Relaxed surfaces of Zn3Ni7 (Cmmm)

Miller indices refer to the conventional cell with roughly a = 3.6 Å, b = 18.0 Å, c = 3.5 Å. A slab's termination, or an adsorbate's site, needn't be the most stable one. Unless it was free, the lattice is the bulk crystal's, which may come from another functional.

A (151) slab (35 Ni and 15 Zn atoms, net moment 12.2 μB), relaxed in RPBE:
50
Lattice="5.1142 0 0 -1.511 11.1502 0 0 0 22.4328" pbc="T T F"
Zn 0.059 2.939 6.868
Zn 1.179 9.69 6.91
Zn 3.796 5.278 6.95
Ni 3.931 0.749 7.094
Ni 1.369 0.751 7.093
Ni 2.602 2.992 7.109
Ni 1.249 5.259 7.104
Ni -0.053 7.473 7.12
Ni 2.479 7.475 7.118
Ni 3.736 9.696 7.103
Ni 0.106 1.544 9.109
Zn 2.663 1.484 9.132
Ni 3.9 3.785 9.115
Ni -0.007 6.002 9.131
Ni 2.586 5.994 9.129
Ni 1.243 8.243 9.129
Ni -0.057 10.427 9.107
Ni 2.47 10.423 9.096
Zn 1.327 3.81 9.161
Zn 3.801 8.224 9.162
Zn 0.19 0.014 11.166
Ni 2.754 0.041 11.198
Ni 1.407 2.325 11.235
Ni 0.092 4.541 11.216
Ni 2.645 4.547 11.22
Zn 1.325 6.758 11.216
Ni 3.882 6.758 11.216
Ni 0.005 8.969 11.213
Ni 2.558 8.975 11.216
Zn 3.971 2.352 11.267
Ni 4.055 0.822 13.324
Zn 1.498 0.882 13.301
Ni 0.18 3.093 13.337
Ni 2.707 3.089 13.326
Ni 1.407 5.273 13.304
Zn 3.963 5.292 13.271
Ni 0.064 7.522 13.304
Ni 2.657 7.514 13.302
Ni -1.25 9.73 13.317
Zn 1.323 9.706 13.272
Ni 0.23 1.616 15.339
Ni 2.793 1.614 15.34
Ni 4.028 3.82 15.33
Ni 0.171 6.041 15.315
Ni 2.703 6.043 15.313
Ni 1.401 8.257 15.329
Ni 0.048 10.524 15.324
Zn 1.471 3.826 15.523
Zn 3.969 8.238 15.482
Zn 2.591 10.576 15.565

A (151) slab with H added as an adsorbate (1 H, 70 Ni and 30 Zn atoms, net moment 23.7 μB), relaxed in RPBE with the first 60 atoms held:
101
Lattice="10.2283 0 0 -1.511 11.1502 0 0 0 22.4328" pbc="T T F"
Zn 0.059 2.939 5.618
Zn 5.173 2.939 5.618
Zn 3.796 5.278 5.7
Zn 8.91 5.278 5.7
Zn 1.179 9.69 5.66
Zn 6.294 9.69 5.66
Ni 3.931 0.749 5.844
Ni 9.045 0.749 5.844
Ni 1.369 0.751 5.843
Ni 6.483 0.751 5.843
Ni 2.602 2.992 5.859
Ni 7.716 2.992 5.859
Ni 1.249 5.259 5.854
Ni 6.363 5.259 5.854
Ni -0.053 7.473 5.87
Ni 2.479 7.475 5.868
Ni 5.061 7.473 5.87
Ni 7.593 7.475 5.868
Ni 3.736 9.696 5.853
Ni 8.851 9.696 5.853
Ni 2.47 10.423 7.846
Ni 7.584 10.423 7.846
Ni 0.106 1.544 7.859
Zn 2.663 1.484 7.882
Ni 5.22 1.544 7.859
Zn 7.778 1.484 7.882
Zn 1.327 3.81 7.911
Ni 3.9 3.785 7.865
Zn 6.441 3.81 7.911
Ni 9.014 3.785 7.865
Ni -0.007 6.002 7.881
Ni 2.586 5.994 7.879
Ni 5.107 6.002 7.881
Ni 7.7 5.994 7.879
Ni 1.243 8.243 7.879
Zn 3.801 8.224 7.912
Ni 6.357 8.243 7.879
Zn 8.915 8.224 7.912
Ni -0.057 10.427 7.857
Ni 5.057 10.427 7.857
Zn 0.19 0.014 9.916
Ni 2.754 0.041 9.948
Zn 5.304 0.014 9.916
Ni 7.868 0.041 9.948
Ni 1.407 2.325 9.985
Ni 6.521 2.325 9.985
Zn 3.971 2.352 10.017
Zn 9.085 2.352 10.017
Ni 0.092 4.541 9.966
Ni 2.645 4.547 9.97
Ni 5.206 4.541 9.966
Ni 7.76 4.547 9.97
Zn 1.325 6.758 9.966
Ni 3.882 6.758 9.966
Zn 6.439 6.758 9.966
Ni 8.996 6.758 9.966
Ni 0.005 8.969 9.963
Ni 2.558 8.975 9.966
Ni 5.119 8.969 9.963
Ni 7.672 8.975 9.966
Zn 1.497 0.882 12.048
Zn 6.613 0.881 12.049
Zn 3.965 5.293 12.04
Zn 9.078 5.292 12.018
Ni 7.771 7.513 12.048
Zn 1.324 9.708 12.02
Zn 6.437 9.707 12.02
Ni 4.055 0.824 12.069
Ni 9.169 0.821 12.072
Ni 0.182 3.094 12.085
Ni 2.711 3.089 12.078
Ni 5.291 3.092 12.089
Ni 7.821 3.09 12.075
Ni 1.41 5.277 12.056
Ni 6.52 5.277 12.057
Ni 0.066 7.521 12.051
Ni 2.656 7.511 12.054
Ni 5.181 7.52 12.055
Ni -1.249 9.73 12.067
Ni 3.865 9.73 12.068
Ni 0.232 1.617 14.086
Ni 2.8 1.612 14.079
Ni 5.34 1.614 14.079
Ni 7.91 1.616 14.088
Ni 4.027 3.82 14.134
Ni 9.144 3.825 14.077
Ni 0.175 6.049 14.055
Ni 2.708 6.045 14.117
Ni 5.29 6.047 14.121
Ni 7.819 6.05 14.053
Ni 1.399 8.254 14.068
Ni 6.523 8.253 14.069
Ni 0.05 10.525 14.071
Ni 5.165 10.524 14.072
Zn 3.971 8.242 14.227
Zn 9.086 8.242 14.233
Zn 1.47 3.826 14.267
Zn 6.588 3.825 14.264
Zn 2.593 10.573 14.312
Zn 7.707 10.577 14.313
H 3.994 5.315 14.98

A (151) slab with H added as an adsorbate (1 H, 70 Ni and 30 Zn atoms, net moment 23.4 μB), relaxed in RPBE with the first 60 atoms held:
101
Lattice="10.2283 0 0 -1.511 11.1502 0 0 0 22.4328" pbc="T T F"
Zn 0.059 2.939 5.618
Zn 5.173 2.939 5.618
Zn 3.796 5.278 5.7
Zn 8.91 5.278 5.7
Zn 1.179 9.69 5.66
Zn 6.294 9.69 5.66
Ni 3.931 0.749 5.844
Ni 9.045 0.749 5.844
Ni 1.369 0.751 5.843
Ni 6.483 0.751 5.843
Ni 2.602 2.992 5.859
Ni 7.716 2.992 5.859
Ni 1.249 5.259 5.854
Ni 6.363 5.259 5.854
Ni -0.053 7.473 5.87
Ni 2.479 7.475 5.868
Ni 5.061 7.473 5.87
Ni 7.593 7.475 5.868
Ni 3.736 9.696 5.853
Ni 8.851 9.696 5.853
Ni 2.47 10.423 7.846
Ni 7.584 10.423 7.846
Ni 0.106 1.544 7.859
Zn 2.663 1.484 7.882
Ni 5.22 1.544 7.859
Zn 7.778 1.484 7.882
Zn 1.327 3.81 7.911
Ni 3.9 3.785 7.865
Zn 6.441 3.81 7.911
Ni 9.014 3.785 7.865
Ni -0.007 6.002 7.881
Ni 2.586 5.994 7.879
Ni 5.107 6.002 7.881
Ni 7.7 5.994 7.879
Ni 1.243 8.243 7.879
Zn 3.801 8.224 7.912
Ni 6.357 8.243 7.879
Zn 8.915 8.224 7.912
Ni -0.057 10.427 7.857
Ni 5.057 10.427 7.857
Zn 0.19 0.014 9.916
Ni 2.754 0.041 9.948
Zn 5.304 0.014 9.916
Ni 7.868 0.041 9.948
Ni 1.407 2.325 9.985
Ni 6.521 2.325 9.985
Zn 3.971 2.352 10.017
Zn 9.085 2.352 10.017
Ni 0.092 4.541 9.966
Ni 2.645 4.547 9.97
Ni 5.206 4.541 9.966
Ni 7.76 4.547 9.97
Zn 1.325 6.758 9.966
Ni 3.882 6.758 9.966
Zn 6.439 6.758 9.966
Ni 8.996 6.758 9.966
Ni 0.005 8.969 9.963
Ni 2.558 8.975 9.966
Ni 5.119 8.969 9.963
Ni 7.672 8.975 9.966
Zn 3.964 5.289 12.026
Zn 9.078 5.292 12.021
Ni 2.659 7.518 12.049
Zn 1.323 9.707 12.02
Zn 6.438 9.707 12.021
Ni 4.055 0.826 12.069
Ni 9.171 0.819 12.068
Zn 1.503 0.886 12.055
Zn 6.607 0.887 12.054
Ni 0.182 3.092 12.086
Ni 2.71 3.089 12.074
Ni 5.293 3.093 12.08
Ni 7.821 3.089 12.075
Ni 1.409 5.275 12.053
Ni 6.52 5.275 12.054
Ni 0.065 7.523 12.053
Ni 5.178 7.526 12.052
Ni 7.772 7.514 12.051
Ni -1.251 9.73 12.064
Ni 3.864 9.736 12.069
Ni 0.226 1.613 14.083
Ni 2.774 1.599 14.134
Ni 5.362 1.605 14.129
Ni 7.914 1.612 14.082
Ni 4.03 3.843 14.116
Ni 9.144 3.822 14.079
Ni 0.171 6.044 14.065
Ni 2.706 6.05 14.058
Ni 7.82 6.045 14.063
Ni 5.286 6.05 14.061
Ni 1.402 8.257 14.077
Ni 6.518 8.257 14.078
Ni 0.047 10.523 14.067
Ni 5.168 10.526 14.065
Zn 3.971 8.242 14.233
Zn 9.083 8.239 14.23
Zn 1.466 3.83 14.264
Zn 6.593 3.83 14.264
Zn 2.595 10.568 14.308
Zn 7.707 10.575 14.316
H 4.067 2.348 14.93

A (151) slab with H added as an adsorbate (1 H, 70 Ni and 30 Zn atoms, net moment 23.6 μB), relaxed in RPBE with the first 60 atoms held:
101
Lattice="10.2283 0 0 -1.511 11.1502 0 0 0 22.4328" pbc="T T F"
Zn 0.059 2.939 5.618
Zn 5.173 2.939 5.618
Zn 3.796 5.278 5.7
Zn 8.91 5.278 5.7
Zn 1.179 9.69 5.66
Zn 6.294 9.69 5.66
Ni 3.931 0.749 5.844
Ni 9.045 0.749 5.844
Ni 1.369 0.751 5.843
Ni 6.483 0.751 5.843
Ni 2.602 2.992 5.859
Ni 7.716 2.992 5.859
Ni 1.249 5.259 5.854
Ni 6.363 5.259 5.854
Ni -0.053 7.473 5.87
Ni 2.479 7.475 5.868
Ni 5.061 7.473 5.87
Ni 7.593 7.475 5.868
Ni 3.736 9.696 5.853
Ni 8.851 9.696 5.853
Ni 2.47 10.423 7.846
Ni 7.584 10.423 7.846
Ni 0.106 1.544 7.859
Zn 2.663 1.484 7.882
Ni 5.22 1.544 7.859
Zn 7.778 1.484 7.882
Zn 1.327 3.81 7.911
Ni 3.9 3.785 7.865
Zn 6.441 3.81 7.911
Ni 9.014 3.785 7.865
Ni -0.007 6.002 7.881
Ni 2.586 5.994 7.879
Ni 5.107 6.002 7.881
Ni 7.7 5.994 7.879
Ni 1.243 8.243 7.879
Zn 3.801 8.224 7.912
Ni 6.357 8.243 7.879
Zn 8.915 8.224 7.912
Ni -0.057 10.427 7.857
Ni 5.057 10.427 7.857
Zn 0.19 0.014 9.916
Ni 2.754 0.041 9.948
Zn 5.304 0.014 9.916
Ni 7.868 0.041 9.948
Ni 1.407 2.325 9.985
Ni 6.521 2.325 9.985
Zn 3.971 2.352 10.017
Zn 9.085 2.352 10.017
Ni 0.092 4.541 9.966
Ni 2.645 4.547 9.97
Ni 5.206 4.541 9.966
Ni 7.76 4.547 9.97
Zn 1.325 6.758 9.966
Ni 3.882 6.758 9.966
Zn 6.439 6.758 9.966
Ni 8.996 6.758 9.966
Ni 0.005 8.969 9.963
Ni 2.558 8.975 9.966
Ni 5.119 8.969 9.963
Ni 7.672 8.975 9.966
Zn 3.965 5.299 12.02
Zn 9.079 5.293 12.02
Ni 7.775 7.517 12.048
Zn 1.318 9.702 12.026
Zn 6.437 9.708 12.019
Ni 4.052 0.82 12.078
Ni 9.172 0.824 12.072
Zn 1.505 0.874 12.062
Zn 6.613 0.884 12.051
Ni 0.183 3.093 12.083
Ni 2.71 3.092 12.075
Ni 5.296 3.097 12.084
Ni 7.824 3.091 12.077
Ni 1.408 5.275 12.051
Ni 6.523 5.275 12.053
Ni 0.07 7.522 12.053
Ni 2.653 7.518 12.058
Ni 5.182 7.524 12.051
Ni -1.25 9.736 12.064
Ni 3.86 9.731 12.071
Ni 0.242 1.615 14.082
Ni 5.356 1.631 14.089
Ni 7.917 1.62 14.089
Ni 2.802 1.652 14.09
Ni 4.034 3.838 14.078
Ni 9.15 3.824 14.078
Ni 0.182 6.043 14.056
Ni 5.295 6.05 14.063
Ni 7.826 6.047 14.061
Ni 2.699 6.056 14.057
Ni 1.409 8.294 14.132
Ni 6.528 8.265 14.074
Ni 0.067 10.534 14.139
Ni 5.174 10.53 14.071
Zn 3.983 8.241 14.225
Zn 9.087 8.24 14.22
Zn 1.474 3.835 14.275
Zn 6.593 3.834 14.273
Zn 2.628 10.602 14.307
Zn 7.715 10.582 14.31
H 1.014 9.581 15.103

A (151) slab with Cl added as an adsorbate (1 Cl, 70 Ni and 30 Zn atoms, net moment 24.1 μB), relaxed in RPBE with the first 60 atoms held:
101
Lattice="10.2283 0 0 -1.511 11.1502 0 0 0 22.4328" pbc="T T F"
Zn 0.059 2.939 5.618
Zn 5.173 2.939 5.618
Zn 3.796 5.278 5.7
Zn 8.91 5.278 5.7
Zn 1.179 9.69 5.66
Zn 6.294 9.69 5.66
Ni 3.931 0.749 5.844
Ni 9.045 0.749 5.844
Ni 1.369 0.751 5.843
Ni 6.483 0.751 5.843
Ni 2.602 2.992 5.859
Ni 7.716 2.992 5.859
Ni 1.249 5.259 5.854
Ni 6.363 5.259 5.854
Ni -0.053 7.473 5.87
Ni 2.479 7.475 5.868
Ni 5.061 7.473 5.87
Ni 7.593 7.475 5.868
Ni 3.736 9.696 5.853
Ni 8.851 9.696 5.853
Ni 2.47 10.423 7.846
Ni 7.584 10.423 7.846
Ni 0.106 1.544 7.859
Zn 2.663 1.484 7.882
Ni 5.22 1.544 7.859
Zn 7.778 1.484 7.882
Zn 1.327 3.81 7.911
Ni 3.9 3.785 7.865
Zn 6.441 3.81 7.911
Ni 9.014 3.785 7.865
Ni -0.007 6.002 7.881
Ni 2.586 5.994 7.879
Ni 5.107 6.002 7.881
Ni 7.7 5.994 7.879
Ni 1.243 8.243 7.879
Zn 3.801 8.224 7.912
Ni 6.357 8.243 7.879
Zn 8.915 8.224 7.912
Ni -0.057 10.427 7.857
Ni 5.057 10.427 7.857
Zn 0.19 0.014 9.916
Ni 2.754 0.041 9.948
Zn 5.304 0.014 9.916
Ni 7.868 0.041 9.948
Ni 1.407 2.325 9.985
Ni 6.521 2.325 9.985
Zn 3.971 2.352 10.017
Zn 9.085 2.352 10.017
Ni 0.092 4.541 9.966
Ni 2.645 4.547 9.97
Ni 5.206 4.541 9.966
Ni 7.76 4.547 9.97
Zn 1.325 6.758 9.966
Ni 3.882 6.758 9.966
Zn 6.439 6.758 9.966
Ni 8.996 6.758 9.966
Ni 0.005 8.969 9.963
Ni 2.558 8.975 9.966
Ni 5.119 8.969 9.963
Ni 7.672 8.975 9.966
Zn 1.499 0.883 12.044
Zn 6.614 0.886 12.044
Zn 9.079 5.291 12.012
Ni 7.774 7.516 12.048
Zn 1.325 9.709 12.017
Zn 6.436 9.707 12.017
Ni 4.057 0.823 12.067
Ni 9.171 0.817 12.065
Ni 0.184 3.093 12.07
Ni 2.724 3.091 12.086
Ni 5.278 3.097 12.1
Ni 7.821 3.09 12.06
Ni 1.417 5.287 12.067
Zn 3.964 5.295 12.081
Ni 6.514 5.29 12.068
Ni 0.066 7.524 12.051
Ni 2.655 7.503 12.067
Ni 5.19 7.51 12.063
Ni -1.249 9.73 12.068
Ni 3.866 9.734 12.053
Ni 0.229 1.611 14.079
Ni 2.797 1.596 14.08
Ni 5.345 1.601 14.079
Ni 7.915 1.612 14.079
Ni 9.147 3.824 14.066
Ni 0.157 6.058 14.056
Ni 7.835 6.058 14.052
Ni 1.387 8.27 14.069
Ni 6.534 8.268 14.069
Ni 0.049 10.526 14.071
Ni 5.166 10.533 14.067
Zn 1.447 3.811 14.222
Ni 4.035 3.794 14.179
Zn 6.617 3.81 14.224
Ni 2.681 6.065 14.164
Ni 5.311 6.058 14.161
Zn 3.971 8.278 14.183
Zn 9.085 8.252 14.24
Zn 2.592 10.574 14.317
Zn 7.708 10.578 14.313
Cl 3.991 5.321 15.948

A (151) slab with Cl added as an adsorbate (1 Cl, 70 Ni and 30 Zn atoms, net moment 23.8 μB), relaxed in RPBE with the first 60 atoms held:
101
Lattice="10.2283 0 0 -1.511 11.1502 0 0 0 22.4328" pbc="T T F"
Zn 0.059 2.939 5.618
Zn 5.173 2.939 5.618
Zn 3.796 5.278 5.7
Zn 8.91 5.278 5.7
Zn 1.179 9.69 5.66
Zn 6.294 9.69 5.66
Ni 3.931 0.749 5.844
Ni 9.045 0.749 5.844
Ni 1.369 0.751 5.843
Ni 6.483 0.751 5.843
Ni 2.602 2.992 5.859
Ni 7.716 2.992 5.859
Ni 1.249 5.259 5.854
Ni 6.363 5.259 5.854
Ni -0.053 7.473 5.87
Ni 2.479 7.475 5.868
Ni 5.061 7.473 5.87
Ni 7.593 7.475 5.868
Ni 3.736 9.696 5.853
Ni 8.851 9.696 5.853
Ni 2.47 10.423 7.846
Ni 7.584 10.423 7.846
Ni 0.106 1.544 7.859
Zn 2.663 1.484 7.882
Ni 5.22 1.544 7.859
Zn 7.778 1.484 7.882
Zn 1.327 3.81 7.911
Ni 3.9 3.785 7.865
Zn 6.441 3.81 7.911
Ni 9.014 3.785 7.865
Ni -0.007 6.002 7.881
Ni 2.586 5.994 7.879
Ni 5.107 6.002 7.881
Ni 7.7 5.994 7.879
Ni 1.243 8.243 7.879
Zn 3.801 8.224 7.912
Ni 6.357 8.243 7.879
Zn 8.915 8.224 7.912
Ni -0.057 10.427 7.857
Ni 5.057 10.427 7.857
Zn 0.19 0.014 9.916
Ni 2.754 0.041 9.948
Zn 5.304 0.014 9.916
Ni 7.868 0.041 9.948
Ni 1.407 2.325 9.985
Ni 6.521 2.325 9.985
Zn 3.971 2.352 10.017
Zn 9.085 2.352 10.017
Ni 0.092 4.541 9.966
Ni 2.645 4.547 9.97
Ni 5.206 4.541 9.966
Ni 7.76 4.547 9.97
Zn 1.325 6.758 9.966
Ni 3.882 6.758 9.966
Zn 6.439 6.758 9.966
Ni 8.996 6.758 9.966
Ni 0.005 8.969 9.963
Ni 2.558 8.975 9.966
Ni 5.119 8.969 9.963
Ni 7.672 8.975 9.966
Zn 6.616 0.879 12.04
Ni 1.409 5.273 12.041
Zn 3.963 5.292 12.016
Zn 9.081 5.29 12.017
Ni 0.066 7.519 12.045
Ni 2.661 7.518 12.042
Ni 5.18 7.519 12.05
Ni 7.773 7.511 12.045
Zn 1.31 9.719 12.034
Zn 6.442 9.702 12.009
Ni 4.05 0.84 12.075
Ni 9.178 0.836 12.083
Zn 1.493 0.883 12.114
Ni 0.178 3.077 12.101
Ni 2.718 3.074 12.087
Ni 5.299 3.097 12.08
Ni 7.822 3.091 12.073
Ni 6.522 5.273 12.053
Ni -1.231 9.729 12.08
Ni 3.865 9.731 12.054
Ni 5.366 1.629 14.071
Ni 7.899 1.626 14.079
Ni 4.049 3.827 14.068
Ni 9.129 3.823 14.074
Ni 0.17 6.034 14.06
Ni 2.71 6.044 14.056
Ni 5.288 6.04 14.064
Ni 7.819 6.039 14.058
Ni 1.408 8.226 14.06
Ni 6.519 8.249 14.07
Ni 5.167 10.523 14.06
Ni 0.211 1.619 14.186
Ni 2.833 1.621 14.176
Zn 1.474 3.851 14.224
Zn 3.979 8.231 14.225
Zn 9.081 8.223 14.226
Ni 0.042 10.475 14.166
Zn 2.64 10.554 14.241
Zn 6.588 3.833 14.286
Zn 7.676 10.556 14.26
Cl 1.554 0.828 15.95

A (151) slab with Cl added as an adsorbate (1 Cl, 70 Ni and 30 Zn atoms, net moment 23.7 μB), relaxed in RPBE with the first 60 atoms held:
101
Lattice="10.2283 0 0 -1.511 11.1502 0 0 0 22.4328" pbc="T T F"
Zn 0.059 2.939 5.618
Zn 5.173 2.939 5.618
Zn 3.796 5.278 5.7
Zn 8.91 5.278 5.7
Zn 1.179 9.69 5.66
Zn 6.294 9.69 5.66
Ni 3.931 0.749 5.844
Ni 9.045 0.749 5.844
Ni 1.369 0.751 5.843
Ni 6.483 0.751 5.843
Ni 2.602 2.992 5.859
Ni 7.716 2.992 5.859
Ni 1.249 5.259 5.854
Ni 6.363 5.259 5.854
Ni -0.053 7.473 5.87
Ni 2.479 7.475 5.868
Ni 5.061 7.473 5.87
Ni 7.593 7.475 5.868
Ni 3.736 9.696 5.853
Ni 8.851 9.696 5.853
Ni 2.47 10.423 7.846
Ni 7.584 10.423 7.846
Ni 0.106 1.544 7.859
Zn 2.663 1.484 7.882
Ni 5.22 1.544 7.859
Zn 7.778 1.484 7.882
Zn 1.327 3.81 7.911
Ni 3.9 3.785 7.865
Zn 6.441 3.81 7.911
Ni 9.014 3.785 7.865
Ni -0.007 6.002 7.881
Ni 2.586 5.994 7.879
Ni 5.107 6.002 7.881
Ni 7.7 5.994 7.879
Ni 1.243 8.243 7.879
Zn 3.801 8.224 7.912
Ni 6.357 8.243 7.879
Zn 8.915 8.224 7.912
Ni -0.057 10.427 7.857
Ni 5.057 10.427 7.857
Zn 0.19 0.014 9.916
Ni 2.754 0.041 9.948
Zn 5.304 0.014 9.916
Ni 7.868 0.041 9.948
Ni 1.407 2.325 9.985
Ni 6.521 2.325 9.985
Zn 3.971 2.352 10.017
Zn 9.085 2.352 10.017
Ni 0.092 4.541 9.966
Ni 2.645 4.547 9.97
Ni 5.206 4.541 9.966
Ni 7.76 4.547 9.97
Zn 1.325 6.758 9.966
Ni 3.882 6.758 9.966
Zn 6.439 6.758 9.966
Ni 8.996 6.758 9.966
Ni 0.005 8.969 9.963
Ni 2.558 8.975 9.966
Ni 5.119 8.969 9.963
Ni 7.672 8.975 9.966
Zn 1.499 0.887 12.044
Zn 6.612 0.881 12.046
Zn 3.948 5.303 12.038
Ni 6.523 5.267 12.044
Zn 9.093 5.298 12.035
Ni 5.18 7.516 12.042
Ni 7.773 7.51 12.04
Zn 1.326 9.693 12.039
Zn 6.437 9.703 12.022
Ni 4.056 0.827 12.063
Ni 9.168 0.82 12.071
Ni 0.178 3.092 12.078
Ni 2.713 3.091 12.064
Ni 5.298 3.096 12.079
Ni 7.82 3.088 12.072
Ni 1.405 5.287 12.069
Ni 0.08 7.513 12.068
Ni 2.646 7.506 12.066
Ni -1.245 9.734 12.057
Ni 3.861 9.732 12.059
Ni 0.225 1.602 14.087
Ni 2.799 1.607 14.08
Ni 5.346 1.62 14.082
Ni 7.907 1.613 14.087
Ni 4.045 3.808 14.071
Ni 9.129 3.802 14.07
Ni 5.308 6.033 14.055
Ni 7.804 6.035 14.051
Ni 6.522 8.259 14.075
Ni 0.036 10.541 14.061
Ni 5.165 10.538 14.071
Zn 1.474 3.779 14.22
Ni 0.125 6.012 14.154
Ni 2.752 6.023 14.154
Ni 1.394 8.327 14.161
Zn 4.013 8.265 14.176
Zn 9.047 8.262 14.181
Zn 6.587 3.818 14.275
Zn 2.598 10.593 14.308
Zn 7.698 10.579 14.321
Cl 1.463 6.8 15.895
